Relaxed crystal structures

PbGeTe2 (R3m), relaxed in r2SCAN:
{"group": "R3m", "cell": {"a": 4.386, "c": 22.548}, "sites": [["Pb", "3a", 0, 0, 0], ["Ge", "3a", 0, 0, 0.5014], ["Te", "3a", 0, 0, 0.2544], ["Te", "3a", 0, 0, 0.7716]]}

GeTe (Pnma), relaxed in r2SCAN:
{"group": "Pnma", "cell": {"a": 12.062, "b": 4.119, "c": 4.806}, "sites": [["Ge", "4c", 0.1328, 0.25, 0.1014], ["Te", "4c", 0.8555, 0.25, 0.5134]]}

SnGeTe2 (Cm), relaxed in r2SCAN:
{"group": "Cm", "cell": {"a": 7.903, "b": 4.333, "c": 7.522, "beta": 108.6}, "sites": [["Sn", "2a", 0, 0, 0], ["Ge", "2a", 0.4861, 0, 0.4998], ["Te", "2a", 0.795, 0, 0.2779], ["Te", "2a", 0.2845, 0, 0.749]]}

SnGeTe2 (Cm), relaxed in r2SCANh:
{"group": "Cm", "cell": {"a": 7.963, "b": 4.319, "c": 7.498, "beta": 108.33}, "sites": [["Sn", "2a", 0, 0, 0], ["Ge", "2a", 0.4858, 0, 0.4997], ["Te", "2a", 0.7988, 0, 0.2799], ["Te", "2a", 0.2891, 0, 0.7511]]}

SnGeTe2 (R3m), relaxed in r2SCAN:
{"group": "R3m", "cell": {"a": 8.668, "c": 22.503}, "sites": [["Ge", "3a", 0, 0, 0], ["Ge", "9b", 0.5015, 0.4985, 0.5026], ["Sn", "3a", 0, 0, 0.5068], ["Sn", "9b", 0.4992, 0.5008, 0.005], ["Te", "3a", 0, 0, 0.2638], ["Te", "3a", 0, 0, 0.7742], ["Te", "9b", 0.5065, 0.4935, 0.2674], ["Te", "9b", 0.4937, 0.5063, 0.7712]]}

GeAsTe (Pnna), relaxed in r2SCAN:
{"group": "Pnna", "cell": {"a": 5.267, "b": 10.547, "c": 13.621}, "sites": [["Ge", "4c", 0.25, 0, 0.2233], ["Ge", "4d", 0.7789, 0.25, 0.25], ["As", "8e", 0.5739, 0.0771, 0.3423], ["Te", "8e", 0.0653, 0.1696, 0.1078]]}

SnGeTe2 (P2/m), relaxed in r2SCAN:
{"group": "P2/m", "cell": {"a": 7.199, "b": 4.175, "c": 9.082, "beta": 104.88}, "sites": [["Ge", "2m", 0.2148, 0, 0.1278], ["Sn", "2n", 0.7138, 0.5, 0.1106], ["Te", "2m", 0.5911, 0, 0.2919], ["Te", "2n", 0.112, 0.5, 0.2939]]}

SnGeTe2 (R3m), relaxed in r2SCAN:
{"group": "R3m", "cell": {"a": 4.164, "c": 26.201}, "sites": [["Ge", "3a", 0, 0, 0.2056], ["Sn", "3a", 0, 0, 0.7942], ["Te", "3a", 0, 0, 0.398], ["Te", "3a", 0, 0, 0.5925]]}

SnGeTeSe (R3m), relaxed in r2SCAN:
{"group": "R3m", "cell": {"a": 4.044, "c": 25.486}, "sites": [["Ge", "3a", 0, 0, 0.208], ["Sn", "3a", 0, 0, 0.7926], ["Se", "3a", 0, 0, 0.4029], ["Te", "3a", 0, 0, 0.5985]]}

SnGeSe2 (R3m), relaxed in r2SCAN:
{"group": "R3m", "cell": {"a": 3.914, "c": 25.009}, "sites": [["Ge", "3a", 0, 0, 0.2094], ["Sn", "3a", 0, 0, 0.7897], ["Se", "3a", 0, 0, 0.3966], ["Se", "3a", 0, 0, 0.5928]]}
